Relaxed crystal structures

La3CuO6 (P2/m), relaxed in r2SCAN+U+rVV10:
{"group": "P2/m", "cell": {"a": 3.972, "b": 5.594, "c": 6.817, "beta": 103.88}, "sites": [["La", "1a", 0, 0, 0], ["La", "2n", 0.385, 0.5, 0.7183], ["Cu", "1c", 0, 0, 0.5], ["O", "2j", 0.5, 0.2542, 0], ["O", "4o", 0.1323, 0.2378, 0.3441]]}

CuNOF4 (I4cm), relaxed in r2SCAN+U+rVV10:
{"group": "I4cm", "cell": {"a": 5.845, "c": 10.563}, "sites": [["Cu", "4b", 0.5, 0, 0], ["F", "8c", 0.1513, 0.6513, 0.1181], ["F", "8c", 0.151, 0.651, 0.8857], ["N", "4a", 0, 0, 0.1759], ["O", "4a", 0, 0, 0.2776]]}

Cu(CO)(BF4) (R3m), relaxed in r2SCAN+U+rVV10:
{"group": "R3m", "cell": {"a": 5.169, "c": 16.45}, "sites": [["Cu", "3a", 0, 0, 0.08], ["C", "3a", 0, 0, 0.1888], ["O", "3a", 0, 0, 0.2573], ["B", "3a", 0, 0, 0.7004], ["F", "3a", 0, 0, 0.784], ["F", "9b", 0.8143, 0.1857, 0.0035]]}

Cu(CO)(PF6) (P213), relaxed in r2SCAN+U+rVV10:
{"group": "P2_13", "cell": {"a": 8.496}, "sites": [["Cu", "4a", 0.4661, 0.4661, 0.4661], ["C", "4a", 0.5882, 0.5882, 0.5882], ["O", "4a", 0.6647, 0.6647, 0.6647], ["P", "4a", 0.9098, 0.9098, 0.9098], ["F", "12b", 0.9538, 0.734, 0.8403], ["F", "12b", 0.8583, 0.079, 0.9704]]}

Cu(CO)(BF4) (R3m), relaxed in r2SCAN:
{"group": "R3m", "cell": {"a": 5.149, "c": 17.78}, "sites": [["Cu", "3a", 0, 0, 0.0774], ["C", "3a", 0, 0, 0.1763], ["O", "3a", 0, 0, 0.2399], ["B", "3a", 0, 0, 0.7005], ["F", "3a", 0, 0, 0.7778], ["F", "9b", 0.8151, 0.1849, 0.006]]}

CuNOF6 (C2), relaxed in r2SCAN+U+rVV10:
{"group": "I2", "cell": {"a": 7.428, "b": 6.249, "c": 6.156, "beta": 121.96}, "sites": [["Cu", "2a", 0, 0, 0], ["F", "4c", 0.2339, 0.0008, 0.3011], ["F", "4c", 0.8525, 0.0037, 0.1469], ["N", "2b", 0.5, 0.0263, 0], ["O", "2b", 0.5, 0.2067, 0], ["F", "4c", 0.544, 0.903, 0.195]]}

Cu(CO)(N2)(BF4) (Cm), relaxed in r2SCAN+U+rVV10:
{"group": "Cm", "cell": {"a": 13.644, "b": 5.036, "c": 4.619, "beta": 86.89}, "sites": [["Cu", "2a", 0.976, 0, 0.29], ["C", "2a", 0.0857, 0, 0.4981], ["O", "2a", 0.153, 0, 0.6296], ["N", "2a", 0.8336, 0, 0.3699], ["N", "2a", 0.7536, 0, 0.4009], ["B", "2a", 0.9257, 0.5, 0.8506], ["F", "2a", 0.8325, 0.5, -0.0231], ["F", "2a", 0.9265, 0.5, 0.5493], ["F", "4b", -0.0215, 0.2725, -0.0611]]}

Cu2SiC2O2F6 (P-3), relaxed in r2SCAN+U+rVV10:
{"group": "P-3", "cell": {"a": 4.814, "c": 10.992}, "sites": [["Si", "1a", 0, 0, 0], ["F", "6g", -0.0037, 0.2846, 0.0892], ["Cu", "2d", "1/3", "2/3", 0.1849], ["C", "2d", "1/3", "2/3", 0.3463], ["O", "2d", "1/3", "2/3", 0.4496]]}

Cu(CO2)(BF4) (C2), relaxed in r2SCAN+U+rVV10:
{"group": "C2", "cell": {"a": 5.894, "b": 9.023, "c": 5.252, "beta": 83.07}, "sites": [["Cu", "2a", 0, 0, 0], ["C", "2a", 0.5, 0.0943, 0], ["O", "4c", 0.3174, 0.0926, 0.1117], ["B", "2b", 0, 0.8646, 0.5], ["F", "4c", 0.861, 0.9582, 0.3634], ["F", "4c", 0.1394, 0.7812, 0.3251]]}

CuTaCOF6 (P213), relaxed in r2SCAN+U+rVV10:
{"group": "P2_13", "cell": {"a": 8.784}, "sites": [["Cu", "4a", 0.5035, 0.5035, 0.5035], ["C", "4a", 0.6211, 0.6211, 0.6211], ["O", "4a", 0.6952, 0.6952, 0.6952], ["Ta", "4a", 0.9264, 0.9264, 0.9264], ["F", "12b", 0.933, 0.7059, 0.9146], ["F", "12b", 0.9212, 0.1398, 0.9228]]}

Cu(CO)(HF)(BF4) (P21/m), relaxed in r2SCAN+U+rVV10:
{"group": "P2_1/m", "cell": {"a": 10.683, "b": 4.981, "c": 4.552, "beta": 92.3}, "sites": [["Cu", "2e", 0.2692, 0.25, 0.4086], ["C", "2e", 0.407, 0.25, 0.6438], ["O", "2e", 0.4929, 0.25, 0.7981], ["F", "2e", 0.082, 0.25, 0.4738], ["H", "2e", 0.0234, 0.25, 0.3054], ["B", "2e", 0.1939, 0.75, 0.9116], ["F", "2e", 0.0641, 0.75, 0.9523], ["F", "2e", 0.2183, 0.75, 0.6151], ["F", "4f", 0.2471, 0.5192, 1.0437]]}
